Relaxed surfaces of Cd5HS5Br (Pmn21)

Miller indices refer to the conventional cell with roughly a = 4.2 Å, b = 20.1 Å, c = 6.7 Å. A slab's termination, or an adsorbate's site, needn't be the most stable one. Unless it was free, the lattice is the bulk crystal's, which may come from another functional.

A (010) slab (4 Br, 20 Cd, 4 H and 20 S atoms), relaxed in r2SCAN+rVV10 with the first 28 atoms held:
48
Lattice="4.1526 0 0 0 6.7037 0 0 0 54.0102" pbc="T T F"
Cd 0 0.019 16.412
S 0 2.526 16.677
S 2.076 5.878 17.563
Cd 2.076 3.371 17.828
Cd 2.076 0.03 19.916
S 2.076 2.534 20.202
S 0 5.86 21.034
Cd 0 3.358 21.393
Cd 0 0.102 23.353
S 0 2.534 23.782
S 2.076 5.67 24.251
Cd 2.076 3.193 25.182
H 2.076 6.307 25.447
Br 2.076 1.235 27.05
Br 0 4.586 26.96
H 0 2.955 28.563
Cd 0 6.545 28.828
S 0 2.318 29.759
S 2.076 5.886 30.228
Cd 2.076 3.454 30.657
Cd 2.076 0.006 32.617
S 2.076 2.509 32.976
S 0 5.885 33.808
Cd 0 3.382 34.094
Cd 0 0.019 36.182
S 0 2.526 36.447
S 2.076 5.878 37.333
Cd 2.076 3.371 37.599
Br 0 5.028 7.044
H 0 3.136 8.361
Cd 0 6.433 9.122
S 0 2.336 9.492
S 2.076 5.858 10.515
Cd 2.076 3.357 10.636
Cd 2.076 6.675 12.888
S 2.076 2.506 13.026
S 0 5.843 14.065
Cd 0 3.313 14.261
Cd 2.076 6.664 39.749
S 2.076 2.491 39.945
S 0 5.857 40.984
Cd 0 3.323 41.122
Cd 0 0.005 43.374
S 0 2.506 43.495
S 2.076 5.688 44.519
Cd 2.076 3.081 44.888
H 2.076 6.488 45.65
Br 2.076 1.676 46.966
